Relaxed structures from a DFT study of interstitial C near the interface of SiO2 on the polar faces of 4H-SiC

They can include metastable forms and reference structures, such as a clean host or a free molecule. Learned potentials proposed many of the starting structures, and made any amorphous part.

A periodic cell (C92H8O63Si120, charge -1, net moment 1 μB), relaxed in r2SCAN:
283
Lattice="11.0972 0 0 -0.4268 11.089 0 -0.8096 0.6209 25.9901" pbc="T T T"
C 4.057 4.613 0.484
C 4.928 1.614 0.627
C 3.166 7.603 0.61
C 10.846 0.088 0.746
C 7.958 1.016 0.716
C 1.88 2.359 0.738
C 7.033 3.863 0.749
C 0.965 5.278 0.703
C 6.155 6.84 0.68
C 8.272 9.004 0.684
C 2.314 10.538 0.74
C 10.009 3.028 0.765
C 9.178 6.043 0.797
C 0.179 8.267 0.786
C 5.3 9.793 0.764
Si 2.745 5.829 1.147
Si 3.62 2.875 1.216
Si 6.595 2.151 1.329
Si 5.739 5.102 1.268
Si 7.849 7.298 1.338
Si 4.873 8.062 1.318
Si 1.892 8.796 1.329
Si 7.03 10.298 1.256
Si 4.031 11.021 1.346
Si 1.455 0.638 1.364
Si 0.6 3.556 1.365
Si 8.734 4.293 1.375
Si -0.23 6.562 1.419
Si 9.979 9.477 1.364
Si 9.628 1.342 1.48
C 3.614 2.873 3.138
C 2.736 5.814 3.089
C 1.464 0.645 3.241
C 6.594 2.125 3.213
C 0.61 3.584 3.24
C 8.732 4.333 3.245
C 5.73 5.077 3.159
C 7.872 7.296 3.216
C 4.873 8.043 3.199
C 1.901 8.784 3.215
C 9.995 9.499 3.243
C 7.031 10.29 3.172
C 4.032 11.015 3.222
C 9.598 1.365 3.313
C -0.227 6.55 3.27
Si 6.169 0.407 3.848
Si 3.179 1.155 3.843
Si 5.306 3.356 3.821
Si 2.332 4.098 3.8
Si 7.432 5.57 3.839
Si 4.438 6.293 3.779
Si 1.493 7.049 3.836
Si 6.59 8.551 3.821
Si 0.206 1.872 3.908
Si 8.295 2.611 3.88
Si 10.441 4.822 3.88
Si 9.578 7.783 3.878
Si 3.603 9.287 3.853
Si 0.614 10.004 3.872
Si 8.723 10.729 3.889
C 6.171 0.401 5.738
C 3.179 1.151 5.742
C 5.308 3.34 5.716
C 2.328 4.093 5.704
C 7.435 5.574 5.729
C 4.435 6.267 5.651
C 1.491 7.054 5.729
C 6.586 8.55 5.718
C 3.612 9.288 5.748
C 0.198 1.874 5.779
C 8.296 2.614 5.76
C 10.439 4.832 5.757
C 9.579 7.79 5.757
C 0.618 10.01 5.763
C 8.72 10.738 5.767
Si 5.722 5.063 6.338
Si 4.87 7.982 6.276
Si 1.481 0.648 6.402
Si 9.581 1.38 6.383
Si 6.586 2.116 6.378
Si 3.603 2.874 6.373
Si 0.632 3.606 6.374
Si 8.724 4.347 6.371
Si 2.747 5.806 6.361
Si -0.219 6.564 6.367
Si 7.856 7.311 6.355
Si 1.912 8.781 6.383
Si 10.005 9.515 6.399
Si 7.008 10.269 6.397
Si 4.044 11.02 6.389
C 4.794 7.609 8.058
C 0.628 3.605 8.249
C 8.735 4.354 8.246
C 5.74 4.986 8.211
C -0.22 6.579 8.241
C 7.841 7.328 8.224
C 1.486 0.655 8.291
C 9.605 1.405 8.253
C 6.598 2.106 8.264
C 3.589 2.906 8.27
C 2.687 5.767 8.251
C 1.923 8.792 8.265
C 10.001 9.528 8.283
C 7.069 10.35 8.279
C 4.019 11.138 8.272
Si 7.009 3.816 8.843
Si 9.155 6.121 8.829
Si 7.928 0.951 8.929
Si 4.864 1.727 8.946
Si 1.903 2.395 8.925
Si 10.045 3.109 8.856
Si 4.015 4.605 8.909
Si 1.02 5.314 8.911
Si 6.181 6.678 8.852
Si 3.118 7.47 8.896
Si 0.2 8.304 8.903
Si 8.268 9.051 8.922
Si 2.364 10.522 8.93
Si -0.655 11.262 8.915
C 4.95 8.541 9.115
Si 5.395 10.198 9.089
C 10.059 3.117 10.718
C 6.992 3.857 10.694
C 9.164 6.139 10.677
C 6.196 6.78 10.747
C 7.917 0.969 10.845
C 1.908 2.423 10.835
C 4.031 4.635 10.823
C 1.044 5.346 10.822
C 3.125 7.54 10.801
C 0.19 8.315 10.793
C 8.279 9.07 10.819
C 2.352 10.542 10.822
C -0.659 11.289 10.809
C 4.871 1.719 10.882
Si 4.913 8.167 11.01
C 5.37 10.039 10.979
Si 8.735 4.375 11.112
Si 1.484 0.687 11.424
Si 5.769 5.103 11.406
Si -0.255 6.577 11.401
Si 7.866 7.311 11.396
Si 1.905 8.807 11.425
Si 10.01 9.557 11.41
Si 9.609 1.456 11.472
Si 6.615 2.189 11.467
Si 3.595 2.943 11.513
Si 0.606 3.638 11.467
Si 2.757 5.858 11.475
Si 7.064 10.353 11.533
Si 4.017 11.09 11.566
C 8.743 4.362 12.837
C 1.483 0.703 13.288
C 5.815 5.103 13.286
C -0.281 6.557 13.305
C 7.898 7.295 13.296
C 1.89 8.819 13.301
C 10.026 9.582 13.284
C 6.623 2.202 13.403
C 0.571 3.65 13.425
C 2.786 5.882 13.375
C 4.931 8.099 13.446
C 7.056 10.32 13.403
C 9.596 1.48 13.453
C 3.58 2.953 13.479
C 4.008 11.032 13.466
Si 7.635 5.466 13.806
Si 8.36 2.905 13.898
Si 10.199 4.82 13.862
Si 4.568 6.366 13.92
Si 1.429 7.098 13.902
Si 9.596 7.835 13.857
Si 0.634 10.063 13.899
Si 6.176 0.455 13.997
Si 3.162 1.187 14.005
Si 0.23 1.901 14.012
Si 5.348 3.442 13.977
Si 6.639 8.55 13.984
Si 3.587 9.225 14.038
Si 8.753 10.805 13.978
Si 2.253 4.228 14.056
C 8.723 4.434 15.161
H 1.259 7.166 15.35
O 9.558 7.962 15.494
O 6.061 0.468 15.615
O 2.939 1.096 15.64
O 5.508 3.627 15.617
O 4.774 6.162 15.567
O 7.017 8.59 15.628
O 0.682 10.238 15.55
O 8.79 10.545 15.613
O 0.411 1.68 15.681
O 1.991 4.497 15.68
O 3.289 8.989 15.673
Si 8.511 9.027 16.149
Si 1.522 0.572 16.243
H 8.704 4.477 16.247
Si 5.176 4.924 16.529
H 10.381 1.74 17.091
Si 2.4 5.152 17.109
O 2.441 6.767 17.121
Si 3.071 8.269 17.113
Si 6.219 0.775 17.169
O 7.437 1.822 17.34
O 3.876 4.58 17.437
O 6.269 5.283 17.669
O 8.779 8.971 17.723
O 1.637 0.427 17.848
O 4.879 1.471 17.778
O 4.54 8.204 17.783
O 6.089 10.437 17.895
O 10.009 1.546 17.965
O 2.087 9.11 18.097
O 1.493 4.599 18.338
Si 8.604 2.172 18.398
O 8.727 3.791 18.546
Si 5.575 9.086 18.634
O 8.947 6.498 18.72
Si 8.387 8.006 18.948
O 6.775 8.085 19.049
Si 1.47 10.335 18.952
Si 4.543 2.232 19.17
O 2.976 2.606 19.297
Si 5.868 5.056 19.26
O 5.468 3.504 19.452
Si 8.69 5.097 19.504
Si 1.87 3.716 19.654
H 4.824 5.96 19.731
O 0.055 10.025 19.664
O 8.155 1.462 19.786
O 4.84 9.566 19.981
O 7.212 5.25 20.149
O 0.509 3.018 20.198
O 2.491 10.682 20.188
O 4.952 1.179 20.322
O 9.03 8.603 20.296
O 9.783 4.891 20.672
Si 4.047 10.772 20.678
Si 10.082 9.702 20.827
O 2.427 4.658 20.883
Si 8.664 1.177 21.285
Si -0.53 3.619 21.301
O 9.254 11.002 21.326
O 9.512 2.49 21.736
O 1.041 6.705 21.748
O -0.242 9.032 22.086
O 7.346 0.933 22.216
Si 1.644 5.257 22.174
O 4.516 10.659 22.228
O 0.404 4.228 22.504
Si 0.18 7.637 22.755
Si 5.62 11.516 23.067
O 9.951 6.79 23.191
O 2.527 5.524 23.503
O 5.22 1.565 23.829
O 1.128 7.905 24.047
O 8.828 4.439 24.08
O 4.08 3.683 24.197
O 2.616 1.56 24.348
O 9.77 2.013 24.304
O 5.08 5.968 24.295
O 3.929 8.157 24.252
O 6.67 8.231 24.258
O 2.386 10.095 24.317
O 8.704 10.357 24.317
O 6.158 10.639 24.3
O -0.004 11.213 24.318
Si 9.579 5.859 24.454
Si 3.673 5.163 24.595
Si 4.064 2.191 24.738
Si 5.317 7.493 24.805
Si 2.437 8.541 24.756
Si 7.312 9.652 24.824
Si 1.496 11.296 24.89
Si 9.63 11.605 24.875
Si 8.798 3.101 25.03
O 7.449 2.114 25.305
O -0.104 5.644 25.263
O 8.534 6.74 25.337
H 0.987 2.99 25.633
H 6.263 4.467 25.645
H -0.65 8.843 25.681
H 4.458 10.425 25.662

A periodic cell (C92H8O63Si120, charge +2), relaxed in r2SCAN:
283
Lattice="11.0972 0 0 -0.4268 11.089 0 -0.8096 0.6209 25.9901" pbc="T T T"
C 4.061 4.645 0.481
C 4.927 1.642 0.624
C 3.171 7.631 0.608
C 10.844 0.113 0.738
C 7.959 1.044 0.709
C 1.881 2.389 0.732
C 0.97 5.306 0.709
C 6.16 6.869 0.679
C 8.28 9.025 0.679
C 2.315 10.565 0.735
C 10.01 3.054 0.768
C 7.034 3.9 0.751
C 9.184 6.071 0.798
C 0.182 8.293 0.785
C 5.301 9.821 0.765
Si 2.753 5.86 1.139
Si 3.623 2.912 1.189
Si 7.038 10.321 1.224
Si 1.448 0.665 1.335
Si 6.595 2.186 1.303
Si 5.737 5.138 1.263
Si 7.854 7.324 1.327
Si 4.877 8.087 1.301
Si 1.895 8.822 1.31
Si 9.981 9.502 1.349
Si 4.03 11.05 1.324
Si 0.601 3.583 1.356
Si 8.738 4.322 1.364
Si -0.225 6.589 1.414
Si 9.631 1.367 1.467
C 3.616 2.918 3.128
C 2.748 5.853 3.11
C 1.453 0.672 3.224
C 6.599 2.168 3.201
C 0.616 3.613 3.246
C 8.736 4.364 3.246
C 5.728 5.119 3.178
C 7.875 7.323 3.221
C 4.88 8.074 3.199
C 1.901 8.81 3.212
C 9.999 9.524 3.244
C 7.043 10.308 3.158
C 4.034 11.047 3.228
C 9.599 1.39 3.314
C -0.222 6.577 3.276
Si 6.203 0.443 3.778
Si 3.156 1.21 3.771
Si 5.308 3.396 3.805
Si 2.333 4.14 3.792
Si 7.438 5.599 3.833
Si 4.446 6.344 3.8
Si 1.494 7.076 3.829
Si 6.593 8.573 3.809
Si 3.602 9.296 3.816
Si 0.204 1.901 3.897
Si 8.304 2.642 3.86
Si 10.445 4.849 3.871
Si 9.581 7.807 3.87
Si 0.615 10.031 3.85
Si 8.727 10.753 3.876
C 6.221 0.442 5.684
C 3.14 1.224 5.683
C 5.311 3.387 5.726
C 2.335 4.143 5.719
C 7.442 5.598 5.738
C 4.45 6.352 5.721
C 1.494 7.085 5.739
C 6.59 8.566 5.727
C 3.608 9.322 5.747
C 0.197 1.897 5.788
C 8.307 2.642 5.753
C 10.447 4.852 5.76
C 9.584 7.808 5.764
C 0.617 10.034 5.762
C 8.719 10.754 5.774
Si 4.046 11.099 6.035
Si 6.605 2.165 6.341
Si 5.732 5.118 6.346
Si 1.469 0.665 6.382
Si 9.575 1.396 6.376
Si 3.604 2.929 6.35
Si 0.637 3.63 6.373
Si 8.735 4.369 6.359
Si 2.757 5.856 6.371
Si -0.218 6.578 6.361
Si 7.867 7.325 6.356
Si 4.894 8.069 6.356
Si 1.894 8.806 6.371
Si 10.005 9.529 6.388
Si 7.016 10.268 6.378
C 4.57 0.419 7.881
C 6.629 2.154 8.246
C 8.744 4.358 8.245
C 5.729 5.093 8.242
C -0.222 6.559 8.246
C 7.863 7.324 8.243
C 1.487 0.657 8.297
C 9.567 1.385 8.259
C 3.586 2.941 8.273
C 0.643 3.614 8.261
C 2.744 5.847 8.281
C 4.889 7.996 8.27
C 1.868 8.744 8.28
C 10.009 9.529 8.285
C 6.996 10.268 8.297
C 3.921 10.527 8.647
Si 7.028 3.884 8.849
Si 9.162 6.104 8.841
Si 7.877 0.909 8.945
Si 10.039 3.1 8.864
Si 4.022 4.651 8.933
Si 1.044 5.332 8.926
Si 6.185 6.781 8.906
Si 3.175 7.539 8.947
Si 0.155 8.258 8.92
Si 8.31 9.03 8.92
Si -0.689 11.264 8.924
Si 4.948 1.925 8.988
Si 1.902 2.4 8.95
Si 5.463 9.556 9.073
Si 2.088 10.4 9.054
C 10.047 3.086 10.726
C 6.983 3.838 10.699
C 9.158 6.109 10.691
C 7.874 0.91 10.85
C 4.034 4.604 10.839
C 1.047 5.333 10.836
C 6.165 6.813 10.804
C 0.185 8.279 10.811
C 8.296 9.034 10.817
C -0.676 11.267 10.816
C 4.878 1.647 10.86
C 1.903 2.399 10.851
C 3.189 7.56 10.85
C 5.335 9.745 10.91
C 2.287 10.504 10.88
Si 8.733 4.346 11.133
Si 5.77 5.078 11.424
Si -0.266 6.544 11.432
Si 7.882 7.285 11.424
Si 10.012 9.533 11.433
Si 1.443 0.684 11.468
Si 9.584 1.423 11.49
Si 6.616 2.158 11.489
Si 3.587 2.902 11.537
Si 0.595 3.616 11.488
Si 2.754 5.83 11.492
Si 4.898 8.017 11.534
Si 1.878 8.759 11.485
Si 7.048 10.271 11.506
Si 4.018 10.984 11.51
C 8.732 4.327 12.854
C 1.466 0.671 13.306
C 5.81 5.067 13.296
C -0.292 6.522 13.328
C 7.896 7.26 13.314
C 1.868 8.779 13.341
C 10.013 9.55 13.296
C 6.613 2.165 13.407
C 0.559 3.617 13.434
C 2.777 5.847 13.39
C 7.024 10.27 13.375
C 4.015 10.972 13.415
C 9.581 1.444 13.462
C 3.579 2.909 13.483
C 4.916 8.036 13.452
Si 7.631 5.426 13.835
Si 8.351 2.871 13.921
Si 10.188 4.782 13.888
Si 1.411 7.052 13.947
Si 9.591 7.806 13.889
Si 0.609 10.037 13.934
Si 6.165 0.418 14.004
Si 3.158 1.138 13.998
Si 0.22 1.871 14.041
Si 5.344 3.402 14
Si 4.549 6.279 13.971
Si 6.664 8.513 14.014
Si 8.732 10.77 13.98
Si 2.239 4.185 14.081
Si 3.55 9.2 14.079
C 8.711 4.397 15.182
H 1.244 7.121 15.392
O 9.538 7.942 15.514
O 6.033 0.424 15.609
O 2.959 1.014 15.621
O 5.508 3.609 15.623
O 4.794 6.142 15.589
O 6.994 8.554 15.636
O 0.663 10.213 15.571
O 8.74 10.512 15.604
O 0.438 1.664 15.69
O 1.984 4.47 15.686
O 3.32 8.932 15.684
Si 8.491 9.002 16.184
Si 1.533 0.543 16.27
H 8.69 4.437 16.268
Si 5.182 4.892 16.569
Si 2.388 5.117 17.136
O 2.44 6.734 17.115
Si 6.219 0.734 17.179
H 10.42 1.784 17.158
Si 3.077 8.23 17.155
O 7.451 1.769 17.31
O 3.867 4.543 17.434
O 6.272 5.264 17.688
O 8.761 8.956 17.744
O 4.885 1.441 17.778
O 4.546 8.16 17.803
O 6.084 10.386 17.878
O 1.233 11.502 17.862
O 10.007 1.51 17.987
O 2.087 9.098 18.09
O 1.482 4.557 18.347
Si 8.595 2.147 18.398
O 8.718 3.769 18.512
O 8.948 6.473 18.705
Si 5.579 9.051 18.66
Si 8.391 7.973 18.975
Si 1.472 10.314 18.974
O 6.778 8.051 19.069
Si 4.554 2.201 19.179
O 2.991 2.587 19.297
Si 5.888 5.024 19.293
O 5.491 3.468 19.44
Si 8.708 5.067 19.49
O 0.046 10.006 19.65
Si 1.876 3.681 19.675
O 8.125 1.452 19.783
H 4.836 5.921 19.76
O 4.84 9.542 19.993
O 0.529 2.968 20.221
O 7.241 5.216 20.16
O 2.492 10.65 20.205
O 4.959 1.147 20.326
O 9.044 8.57 20.311
O 9.818 4.861 20.637
Si 4.048 10.746 20.696
Si 10.081 9.695 20.827
O 2.427 4.648 20.884
Si 8.654 1.167 21.278
Si -0.519 3.593 21.303
O 9.241 10.991 21.307
O 9.503 2.478 21.731
O 1.046 6.708 21.744
O -0.224 9.05 22.087
O 7.345 0.922 22.221
Si 1.639 5.255 22.169
O 4.517 10.64 22.246
O 0.401 4.225 22.506
Si 0.193 7.65 22.745
Si 5.618 11.514 23.067
O 9.961 6.811 23.191
O 2.524 5.529 23.501
O 5.217 1.568 23.826
O 1.137 7.918 24.046
O 8.822 4.474 24.09
O 4.107 3.709 24.208
O 2.611 1.595 24.349
O 9.772 2.044 24.305
O 5.088 5.992 24.296
O 3.938 8.185 24.254
O 6.684 8.246 24.255
O 2.393 10.122 24.318
O 8.709 10.378 24.311
O 6.155 10.659 24.323
O -0.004 11.236 24.315
Si 9.588 5.888 24.451
Si 3.68 5.188 24.577
Si 4.068 2.211 24.721
Si 2.441 8.564 24.739
Si 5.326 7.518 24.791
Si 7.32 9.669 24.81
Si 1.497 11.323 24.872
Si 9.628 11.63 24.856
Si 8.797 3.131 25.021
O 7.447 2.146 25.307
O -0.099 5.662 25.275
O 8.555 6.78 25.344
H 0.984 3.026 25.626
H 6.259 4.521 25.646
H -0.649 8.863 25.68
H 4.453 10.451 25.661

A periodic cell (C92H8O63Si120), relaxed in r2SCAN:
283
Lattice="11.0972 0 0 -0.4268 11.089 0 -0.8096 0.6209 25.9901" pbc="T T T"
C 4.054 4.613 0.485
C 4.92 1.611 0.624
C 3.162 7.597 0.599
C 10.835 0.086 0.736
C 7.949 1.016 0.716
C 1.875 2.36 0.733
C 0.962 5.277 0.709
C 6.157 6.829 0.668
C 8.264 8.999 0.678
C 2.304 10.534 0.726
C 10.004 3.027 0.767
C 7.023 3.861 0.763
C 9.171 6.037 0.798
C 0.161 8.258 0.762
C 5.294 9.789 0.752
Si 3.616 2.878 1.208
Si 2.745 5.828 1.15
Si 7.023 10.295 1.246
Si 1.443 0.636 1.344
Si 6.583 2.147 1.331
Si 5.731 5.102 1.277
Si 7.845 7.293 1.332
Si 4.877 8.051 1.29
Si 1.872 8.787 1.294
Si 4.022 11.016 1.329
Si 0.597 3.556 1.365
Si 8.727 4.289 1.378
Si -0.238 6.559 1.414
Si 9.97 9.473 1.351
Si 9.62 1.341 1.475
C 3.61 2.88 3.134
C 2.743 5.817 3.111
C 1.445 0.647 3.222
C 6.579 2.121 3.222
C 0.611 3.589 3.246
C 5.721 5.081 3.182
C 7.868 7.292 3.217
C 4.885 8.029 3.164
C 1.873 8.77 3.174
C 9.988 9.497 3.236
C 7.027 10.285 3.17
C 4.018 11.001 3.212
C 9.586 1.367 3.311
C 8.723 4.327 3.253
C -0.237 6.545 3.268
Si 6.164 0.397 3.838
Si 3.157 1.165 3.8
Si 5.297 3.358 3.833
Si 2.334 4.1 3.813
Si 7.429 5.569 3.845
Si 4.444 6.312 3.806
Si 1.482 7.042 3.826
Si 6.585 8.545 3.812
Si 3.585 9.233 3.768
Si 0.609 10.004 3.848
Si 0.192 1.878 3.9
Si 8.279 2.606 3.885
Si 10.433 4.819 3.879
Si 9.573 7.782 3.872
Si 8.72 10.73 3.88
C 3.574 9.176 5.616
C 3.147 1.158 5.691
C 5.3 3.353 5.743
C 2.344 4.097 5.738
C 7.435 5.576 5.74
C 4.456 6.316 5.719
C 1.476 7.038 5.725
C 6.591 8.544 5.718
C 6.143 0.369 5.751
C 0.175 1.893 5.774
C 8.264 2.606 5.771
C 10.429 4.828 5.76
C 9.58 7.792 5.758
C 0.618 10.015 5.751
C 8.724 10.743 5.762
Si 3.961 10.894 6.136
Si 4.887 8.047 6.343
Si 1.448 0.668 6.385
Si 9.558 1.388 6.385
Si 6.548 2.105 6.4
Si 3.614 2.848 6.397
Si 0.633 3.617 6.379
Si 8.715 4.34 6.371
Si 5.725 5.087 6.362
Si 2.762 5.827 6.376
Si -0.228 6.557 6.363
Si 7.864 7.309 6.358
Si 1.892 8.761 6.35
Si 10.011 9.519 6.39
Si 7.026 10.251 6.389
C 3.543 10.891 7.869
C -0.214 6.578 8.242
C 7.877 7.326 8.239
C 1.337 0.735 8.283
C 9.54 1.418 8.261
C 6.584 2.156 8.295
C 3.615 2.864 8.323
C 0.645 3.648 8.262
C 8.739 4.366 8.252
C 5.728 5.113 8.252
C 2.771 5.865 8.28
C 4.917 8.104 8.257
C 1.887 8.778 8.254
C 10.05 9.533 8.278
C 7.162 10.261 8.275
Si 9.171 6.113 8.835
C 4.505 11.147 8.789
Si 7.872 0.932 8.937
Si 1.891 2.418 8.947
Si 10.041 3.121 8.861
Si 7.015 3.883 8.86
Si 4.029 4.623 8.935
Si 1.061 5.364 8.914
Si 6.176 6.835 8.892
Si 3.212 7.609 8.92
Si 0.202 8.289 8.899
Si 8.373 9.027 8.907
Si 2.098 10.556 8.875
Si 10.364 11.293 8.919
Si 5.562 9.73 8.998
Si 4.941 1.805 9.171
C 10.06 3.117 10.727
C 7.007 3.882 10.717
C 9.179 6.139 10.688
C 4.043 4.651 10.848
C 1.064 5.37 10.828
C 6.182 6.848 10.797
C 3.213 7.607 10.829
C 0.213 8.317 10.793
C 8.327 9.059 10.81
C 2.319 10.571 10.761
C -0.674 11.298 10.814
C 7.877 0.948 10.858
C 1.918 2.442 10.858
C 5.374 9.774 10.887
C 4.909 1.779 11.037
Si 8.751 4.381 11.134
Si 1.474 0.709 11.424
Si 5.784 5.118 11.418
Si -0.241 6.588 11.411
Si 7.899 7.318 11.407
Si 1.914 8.84 11.416
Si 10.034 9.562 11.416
Si 4.047 11.046 11.422
Si 9.592 1.45 11.48
Si 6.643 2.219 11.54
Si 0.612 3.651 11.476
Si 2.773 5.885 11.471
Si 4.923 8.072 11.501
Si 7.062 10.297 11.488
Si 3.597 2.97 11.586
C 8.755 4.361 12.86
C 1.49 0.704 13.281
C 5.827 5.105 13.303
C -0.269 6.564 13.314
C 7.915 7.295 13.306
C 1.895 8.833 13.293
C 10.033 9.583 13.287
C 0.575 3.657 13.431
C 2.791 5.892 13.382
C 4.934 8.074 13.437
C 7.047 10.303 13.37
C 4.032 11.006 13.387
C 9.602 1.479 13.463
C 6.654 2.208 13.46
C 3.58 2.964 13.53
Si 7.653 5.465 13.831
Si 8.383 2.91 13.939
Si 10.213 4.827 13.88
Si 1.435 7.113 13.909
Si 9.612 7.841 13.871
Si 0.634 10.072 13.902
Si 6.177 0.446 13.987
Si 3.18 1.167 13.98
Si 0.244 1.903 14.014
Si 5.361 3.441 14.013
Si 4.561 6.324 13.956
Si 6.678 8.548 13.994
Si 3.571 9.251 14.04
Si 8.752 10.803 13.967
Si 2.247 4.233 14.082
C 8.749 4.449 15.186
H 1.271 7.205 15.355
O 9.555 7.968 15.504
O 0.679 10.234 15.55
O 6.033 0.42 15.603
O 2.976 1.028 15.613
O 5.525 3.658 15.645
O 4.785 6.189 15.587
O 7.005 8.582 15.628
O 8.758 10.54 15.6
O 0.452 1.688 15.675
O 1.968 4.527 15.692
O 3.328 8.968 15.659
Si 1.545 0.564 16.241
Si 8.503 9.027 16.16
H 8.734 4.501 16.272
Si 5.179 4.946 16.563
H 10.408 1.777 17.108
Si 2.385 5.165 17.129
O 2.431 6.78 17.121
Si 3.081 8.271 17.119
Si 6.216 0.754 17.158
O 7.446 1.791 17.306
O 3.865 4.596 17.438
O 6.262 5.318 17.698
O 8.761 8.971 17.729
O 1.648 0.439 17.844
O 4.884 1.467 17.762
O 4.547 8.192 17.784
O 6.085 10.421 17.89
O 10.012 1.547 17.961
O 2.102 9.136 18.075
Si 8.596 2.161 18.383
O 1.488 4.603 18.353
O 8.702 3.783 18.527
Si 5.574 9.078 18.646
O 8.938 6.487 18.707
Si 8.384 7.993 18.956
Si 1.472 10.344 18.951
O 6.773 8.078 19.064
Si 4.552 2.226 19.159
O 2.988 2.61 19.281
Si 5.875 5.055 19.291
O 5.483 3.496 19.431
Si 8.694 5.083 19.495
O 0.055 10.019 19.647
Si 1.876 3.707 19.662
O 8.144 1.448 19.768
H 4.825 5.943 19.779
O 4.828 9.559 19.982
O 0.523 2.995 20.201
O 7.227 5.239 20.166
O 2.487 10.687 20.189
O 4.959 1.171 20.307
O 9.041 8.587 20.294
O 9.804 4.875 20.643
Si 4.043 10.773 20.679
Si 10.086 9.697 20.819
O 2.432 4.648 20.89
Si 8.658 1.168 21.27
Si -0.524 3.603 21.294
O 9.25 10.994 21.308
O 9.505 2.482 21.718
O 1.034 6.695 21.741
O -0.235 9.03 22.076
O 7.343 0.926 22.204
Si 1.639 5.249 22.176
O 4.509 10.664 22.228
O 0.4 4.217 22.5
Si 0.177 7.632 22.746
Si 5.619 11.517 23.062
O 9.947 6.79 23.191
O 2.517 5.523 23.507
O 5.224 1.568 23.828
O 1.126 7.898 24.037
O 8.826 4.438 24.08
O 4.069 3.681 24.195
O 3.931 8.151 24.246
O 6.67 8.226 24.248
O 2.615 1.554 24.337
O 9.756 2.011 24.297
O 5.078 5.958 24.286
O 2.381 10.088 24.309
O 8.7 10.35 24.309
O 6.154 10.637 24.295
O -0.011 11.215 24.306
Si 9.577 5.859 24.454
Si 3.669 5.161 24.591
Si 4.06 2.188 24.73
Si 2.435 8.532 24.742
Si 5.32 7.482 24.792
Si 7.307 9.647 24.814
Si 1.49 11.292 24.874
Si 9.621 11.603 24.862
Si 8.791 3.101 25.028
O 7.439 2.119 25.309
O -0.106 5.648 25.268
O 8.525 6.731 25.338
H 0.982 3 25.628
H 4.457 10.427 25.65
H 6.247 4.47 25.658
H -0.689 8.825 25.659
